Relaxed structures from a DFT study of an O vacancy in amorphous In-Zn oxide (In:Zn = 2:1)

They can include metastable forms and reference structures, such as a clean host or a free molecule. Learned potentials proposed many of the starting structures, and made any amorphous part.

A periodic cell (In48O95Zn24), relaxed in HSE06:
167
Lattice="13.0828 0 0 0 13.0828 0 0 0 13.0828" pbc="T T T"
In 8.308 7.705 0.019
Zn 9.668 3.712 0.159
O 5.014 11.411 0.263
O 6.058 7.973 0.399
O 10.515 1.918 0.452
O 5.46 1.183 0.632
O 0.351 2.994 0.626
O 0.064 7.878 0.561
O 3.215 8.96 0.806
O 3.077 3.264 0.909
O 11.01 5.005 0.936
O 8.111 12.962 0.876
O 8.138 9.677 0.953
O 0.377 11.093 1.008
O 2.324 0.176 1.109
O 10.327 7.844 1.148
O 8.112 3.006 1.198
In 6.1 9.97 1.16
O 10.686 10.775 1.179
O 5.371 5.321 1.26
Zn 4.236 12.9 1.446
Zn 1.779 1.939 1.641
O 8.02 6.309 1.634
O 1.219 5.38 1.927
In 7.021 1.206 2.047
In 3.382 5.115 2.063
In 12.649 4.118 2.215
In 7.038 4.41 2.189
Zn 10.161 1.646 2.346
Zn 1.795 11.783 2.275
Zn 0.361 7.186 2.375
In 5.89 7.167 2.371
In 10.038 6.209 2.48
In 9.7 9.437 2.47
In 12.013 11.536 2.482
O 3.443 10.932 2.723
O 3.891 6.989 3.002
In 3.073 8.883 2.994
O 6.085 9.192 3.088
O 5.085 0.145 3.24
O 11.242 3.046 3.163
O 11.139 0.13 3.319
O 6.299 2.734 3.406
O 12.077 6.038 3.389
O 1.026 2.262 3.46
O 1.082 8.578 3.471
O 8.622 1.174 3.64
O 8.671 10.839 3.702
O 6.398 5.718 3.828
O 0.523 11.994 3.779
O 3.705 4.074 3.887
O 9.094 4.864 3.866
O 9.304 7.844 3.931
O 11.414 9.907 3.865
In 12.879 0.861 4.421
Zn 4.718 1.716 4.358
In 4.498 11.503 4.369
Zn 0.258 9.992 4.472
In 9.518 12.508 4.548
Zn 2.21 3.19 4.754
In 8.038 6.405 4.844
In 7.319 9.739 4.804
In 10.415 3.646 4.935
In 7.489 2.317 5.083
O 3.699 9.335 5.059
In 4.859 5.16 5.204
In 12.894 6.094 5.281
Zn 10.507 8.846 5.283
O 11.478 1.934 5.647
O 6.065 11.133 5.639
O 6.76 7.946 5.76
O 3.132 12.005 5.794
O 6.007 1.205 5.937
O 3.467 2.11 5.882
O 1.076 4.294 5.9
In 4.543 7.73 6.098
O 6.314 3.977 6.239
O 11.573 4.738 6.282
O 11.601 7.616 6.324
O 10.909 12.202 6.297
O 8.437 12.919 6.345
O 0.625 0.762 6.431
O 9.021 2.855 6.365
O 1.258 7.035 6.393
O 8.958 9.566 6.375
O 0.567 10.3 6.362
O 8.675 6.054 6.753
In 2.68 10.227 6.788
In 12.855 2.912 6.944
In 2.651 0.482 6.993
Zn 12.741 12.015 6.998
In 6.369 12.581 7.095
In 10.139 1.053 7.172
Zn 0.094 8.498 7.158
In 5.196 2.487 7.483
In 8.101 8.007 7.533
In 9.31 11.28 7.634
In 7.96 4.28 7.745
In 1.605 5.496 7.73
In 10.833 6.101 7.747
O 3.698 8.665 7.737
O 4.623 0.409 8.108
O 11.586 1.984 8.414
O 3.933 3.806 8.505
O 2.533 11.457 8.507
O 7.005 2.609 8.615
O 0.903 3.67 8.584
O 7.3 11.494 8.623
O 9.905 4.477 8.782
O 12.717 6.056 8.82
O 6.537 8.404 8.755
O 9.568 7.305 8.882
O 0.736 8.925 8.882
O 9.718 12.991 8.892
O 12.695 12.178 8.981
O 1.986 1.024 9.057
O 10.213 10.16 9.111
Zn 2.48 2.822 9.382
O 2.542 6.289 9.422
O 7.324 5.222 9.635
In 13.025 1.085 9.731
In 3.704 8.183 9.728
In 1.053 10.72 9.827
Zn 10.509 2.998 9.888
In 3.521 12.772 9.861
Zn 12.905 4.495 10.066
Zn 6.787 7.012 10.133
In 6.711 10.032 10.131
Zn 8.252 12.855 10.187
In 4.1 4.928 10.272
In 0.611 7.377 10.264
Zn 9.155 5.43 10.386
In 11.068 11.6 10.365
In 9.992 8.516 10.469
In 7.156 3.122 10.636
O 4.687 9.857 10.586
O 12.184 2.9 10.817
O 4.944 6.759 10.792
O 7.822 8.408 11.13
O 4.534 0.74 11.24
O 2.714 3.541 11.187
O 11.956 8.046 11.229
O 2.187 8.577 11.208
O 7.504 1.201 11.319
O 9.165 3.559 11.302
O 2.389 11.629 11.325
O 12.791 10.876 11.387
O 5.449 3.847 11.509
O 7.303 11.501 11.477
O 9.887 12.73 11.61
O 0.065 0.589 11.704
O 0.236 5.619 11.655
O 9.672 6.58 11.816
O 10.225 9.98 11.876
Zn 6.124 13.008 12.205
In 3.545 10.212 12.297
In 4.27 2.421 12.471
Zn 8.992 1.121 12.613
Zn 12.192 1.973 12.591
Zn 0.958 12.279 12.597
In 11.623 6.569 12.715
In 1.615 4.442 12.78
Zn 4.879 6.529 12.772
In 12.098 9.657 12.912
In 8.975 11.312 12.915
O 2.992 6.045 13.03
Zn 1.978 7.72 13.044

A periodic cell (In48O95Zn24), relaxed in r2SCAN:
167
Lattice="13.0828 0 0 0 13.0828 0 0 0 13.0828" pbc="T T T"
In 8.286 7.611 0.052
Zn 9.681 3.644 0.235
O 10.503 1.821 0.403
O 6.071 7.99 0.384
O 4.824 11.438 0.357
O 0.302 2.978 0.6
O 0.098 7.856 0.614
O 5.455 1.164 0.675
O 3.163 8.878 0.821
O 3.033 3.257 0.877
O 8.245 9.592 0.939
In 6.222 10.067 0.936
O 8.269 12.961 0.945
O 11.007 4.945 0.954
O 10.748 10.695 1.016
O 0.426 11.08 0.971
O 2.308 0.178 1.124
O 10.353 7.767 1.142
O 8.129 2.952 1.295
O 5.376 5.368 1.262
Zn 4.203 12.917 1.518
Zn 1.731 1.934 1.575
O 8.024 6.263 1.658
O 1.189 5.376 1.868
In 3.349 5.157 1.977
In 7.026 1.148 2.086
In 7.016 4.406 2.195
Zn 10.087 1.576 2.302
In 12.669 4.043 2.268
Zn 1.786 11.788 2.295
Zn 0.343 7.136 2.411
In 5.853 7.256 2.384
In 9.75 9.399 2.431
In 11.995 11.534 2.4
In 10.046 6.15 2.503
O 3.379 10.911 2.77
O 3.875 6.979 3.045
In 3.01 8.861 2.983
O 6.092 9.324 3.009
O 11.099 3.05 3.071
O 5.207 0.044 3.248
O 11.111 0.106 3.27
O 0.925 2.283 3.374
O 12.072 5.969 3.429
O 6.247 2.759 3.471
O 1.041 8.492 3.566
O 8.721 10.873 3.62
O 8.59 1.126 3.701
O 3.622 3.99 3.692
O 6.362 5.778 3.849
O 11.403 9.898 3.804
O 0.484 11.953 3.756
O 9.043 4.861 3.904
O 9.232 7.868 3.956
In 12.852 0.822 4.398
Zn 4.783 1.512 4.427
In 4.595 11.354 4.356
Zn 0.225 9.98 4.462
Zn 2.202 3.101 4.621
In 9.535 12.489 4.596
In 7.394 9.742 4.716
In 10.466 3.693 4.911
In 8.022 6.382 4.91
In 4.933 4.772 5.005
O 3.704 9.345 5.049
In 7.523 2.347 5.103
In 12.986 6.121 5.32
Zn 10.517 8.827 5.254
O 11.562 2.014 5.583
O 6.127 11.043 5.733
O 3.231 12.027 5.747
O 3.539 2.147 5.832
O 1.205 4.317 5.757
O 6.731 7.965 5.765
O 6.084 1.162 5.985
O 6.4 3.937 6.241
In 4.657 7.943 6.23
O 0.72 0.729 6.327
O 11.613 4.778 6.292
O 11.627 7.635 6.257
O 8.989 9.635 6.334
O 0.542 10.315 6.345
O 11.015 12.316 6.27
O 9.072 2.909 6.355
O 4.098 5.988 6.431
O 1.262 7.035 6.541
O 8.527 12.786 6.512
In 2.638 10.288 6.754
In 12.978 3.053 6.891
O 8.646 6.111 6.855
In 2.699 0.478 6.975
Zn 12.852 12.094 6.97
In 10.243 1.166 7.135
Zn 0.086 8.487 7.172
In 6.446 12.542 7.173
In 5.167 2.487 7.503
In 2.281 5.439 7.468
In 8.069 8.116 7.532
In 10.772 6.148 7.735
In 9.555 11.23 7.692
In 7.996 4.236 7.816
O 3.683 8.821 7.809
O 4.645 0.395 8.119
O 11.885 1.957 8.259
O 3.851 3.873 8.466
O 0.972 3.967 8.496
O 2.457 11.532 8.467
O 9.791 7.817 8.645
O 6.879 2.654 8.681
O 9.916 4.454 8.828
O 6.505 8.46 8.787
O 0.553 8.968 8.922
O 7.356 11.647 8.919
O 12.67 12.183 8.95
O 2.009 1.085 9.008
O 9.431 1.187 9.025
O 12.343 6.162 9.072
Zn 2.347 2.909 9.358
O 2.56 6.359 9.423
In 13.05 1.08 9.729
O 7.396 5.218 9.697
Zn 10.344 2.692 9.811
In 3.696 8.211 9.78
In 1.031 10.728 9.843
Zn 12.719 4.497 9.942
In 3.493 12.791 9.857
Zn 8.239 0.038 9.986
Zn 6.791 6.972 10.102
In 0.604 7.311 10.198
In 10.986 11.504 10.222
In 4.038 4.953 10.323
In 6.71 10.032 10.276
Zn 9.217 5.185 10.517
In 10.003 8.23 10.596
O 12.046 2.903 10.744
In 7.087 3.063 10.709
O 4.658 9.882 10.657
O 4.97 6.775 10.799
O 7.843 8.302 11.139
O 2.691 3.497 11.169
O 2.112 8.625 11.215
O 4.513 0.712 11.268
O 11.989 8.066 11.345
O 2.346 11.645 11.314
O 7.367 1.097 11.389
O 9.071 3.431 11.428
O 12.71 10.987 11.373
O 9.723 12.699 11.383
O 10.135 10.026 11.546
O 5.403 3.871 11.56
O 0.229 5.585 11.631
O 0.21 0.717 11.718
O 9.719 6.469 11.825
O 7.047 11.173 12
Zn 6.025 12.917 12.251
In 3.447 10.213 12.357
Zn 12.147 2.021 12.523
In 4.236 2.389 12.483
Zn 8.957 1.1 12.555
Zn 0.957 12.338 12.609
In 1.569 4.405 12.734
Zn 4.912 6.532 12.758
In 11.704 6.496 12.776
In 12.188 9.637 12.849
O 3.011 6.011 12.942
In 9.01 11.298 12.868
Zn 1.953 7.655 13.011

A periodic cell (In48O95Zn24), relaxed in HSE06:
167
Lattice="13.0828 0 0 0 13.0828 0 0 0 13.0828" pbc="T T T"
In 8.287 7.61 0.07
Zn 9.67 3.648 0.233
O 10.505 1.837 0.398
O 6.068 7.98 0.406
O 4.843 11.406 0.371
O 0.314 2.999 0.59
O 0.07 7.864 0.617
O 5.464 1.165 0.675
O 3.131 8.916 0.817
O 3.045 3.263 0.864
O 8.238 9.599 0.939
O 8.257 12.958 0.928
O 11.008 4.962 0.954
In 6.223 10.044 0.958
O 10.738 10.687 1.019
O 0.391 11.104 0.963
O 2.318 0.181 1.126
O 10.325 7.766 1.159
O 8.12 2.969 1.305
O 5.371 5.362 1.278
Zn 4.216 12.905 1.513
Zn 1.74 1.942 1.572
O 8.023 6.25 1.659
O 1.189 5.371 1.892
In 3.345 5.163 1.99
In 7.041 1.161 2.07
In 12.665 4.057 2.248
In 7.003 4.409 2.196
Zn 10.117 1.585 2.306
Zn 1.776 11.786 2.276
Zn 0.337 7.147 2.417
In 5.857 7.245 2.394
In 9.741 9.403 2.434
In 11.98 11.529 2.403
In 10.046 6.152 2.503
O 3.364 10.911 2.798
O 3.881 6.998 3.024
In 3.017 8.868 2.983
O 6.121 9.298 3.013
O 11.116 3.07 3.077
O 5.197 0.036 3.254
O 11.114 0.102 3.278
O 0.936 2.266 3.375
O 12.072 5.982 3.437
O 6.267 2.75 3.471
O 1.057 8.513 3.546
O 8.589 1.121 3.695
O 3.632 4.018 3.708
O 8.735 10.86 3.651
O 0.471 11.958 3.739
O 11.408 9.891 3.794
O 9.077 4.893 3.923
O 6.374 5.777 3.86
O 9.222 7.88 3.958
In 12.862 0.823 4.398
Zn 4.8 1.511 4.428
In 4.576 11.368 4.369
Zn 0.237 9.991 4.455
Zn 2.205 3.113 4.618
In 9.53 12.495 4.594
In 7.389 9.743 4.726
In 10.469 3.693 4.912
In 8.031 6.398 4.907
In 4.946 4.78 5.018
In 7.523 2.328 5.104
O 3.708 9.347 5.064
Zn 10.512 8.826 5.249
In 12.958 6.111 5.329
O 11.577 2.023 5.58
O 6.128 11.058 5.712
O 3.543 2.137 5.824
O 1.188 4.31 5.758
O 6.728 7.973 5.777
O 3.254 12.018 5.792
O 6.095 1.156 5.999
O 6.393 3.92 6.239
In 4.655 7.948 6.232
O 0.73 0.698 6.311
O 9.072 2.901 6.335
O 11.598 4.779 6.299
O 11.615 7.631 6.27
O 0.567 10.305 6.345
O 11.008 12.328 6.267
O 4.088 6 6.416
O 8.988 9.63 6.352
O 1.241 7.014 6.528
O 8.527 12.777 6.505
O 8.634 6.116 6.849
In 2.652 10.289 6.78
In 12.967 3.073 6.892
In 2.701 0.493 6.966
Zn 12.853 12.086 6.968
In 10.257 1.168 7.127
Zn 0.094 8.482 7.17
In 6.445 12.531 7.167
In 5.18 2.477 7.506
In 2.274 5.448 7.458
In 8.08 8.113 7.534
In 10.772 6.151 7.75
In 9.558 11.24 7.683
In 7.995 4.246 7.807
O 3.696 8.814 7.82
O 4.634 0.407 8.12
O 11.904 1.948 8.24
O 3.866 3.856 8.457
O 0.98 3.974 8.481
O 2.463 11.522 8.493
O 6.885 2.678 8.675
O 9.77 7.783 8.677
O 9.902 4.462 8.817
O 6.546 8.474 8.801
O 0.56 8.966 8.926
O 7.325 11.656 8.914
O 1.998 1.093 9.002
O 9.45 1.185 9.008
O 12.665 12.176 8.953
O 12.344 6.162 9.079
Zn 2.348 2.919 9.351
O 2.57 6.342 9.404
In 13.041 1.069 9.716
O 7.39 5.231 9.682
Zn 10.341 2.706 9.796
In 3.679 8.187 9.784
In 1.024 10.726 9.839
Zn 12.748 4.5 9.95
In 3.469 12.814 9.855
Zn 8.249 0.038 9.972
Zn 6.78 6.982 10.116
In 0.586 7.319 10.201
In 10.979 11.489 10.216
In 4.058 4.934 10.293
In 6.705 10.032 10.277
Zn 9.196 5.193 10.513
In 9.987 8.228 10.614
O 12.048 2.898 10.72
In 7.097 3.059 10.697
O 4.668 9.819 10.678
O 4.956 6.747 10.8
O 2.698 3.52 11.162
O 7.838 8.296 11.171
O 2.105 8.589 11.206
O 4.484 0.695 11.287
O 2.35 11.623 11.311
O 7.375 1.104 11.371
O 9.061 3.442 11.42
O 11.973 8.066 11.352
O 12.701 10.963 11.354
O 9.723 12.68 11.376
O 5.405 3.84 11.531
O 10.13 10.024 11.543
O 0.234 5.593 11.644
O 0.185 0.702 11.697
O 9.719 6.471 11.831
O 7.051 11.177 11.977
Zn 6.04 12.925 12.246
In 3.467 10.211 12.348
Zn 8.971 1.081 12.547
Zn 12.159 2.037 12.508
In 4.246 2.387 12.482
Zn 0.963 12.34 12.596
In 1.588 4.419 12.733
Zn 4.895 6.536 12.768
In 11.701 6.503 12.774
In 12.178 9.646 12.846
In 8.998 11.289 12.856
O 2.999 6.025 12.99
Zn 1.939 7.674 13.019
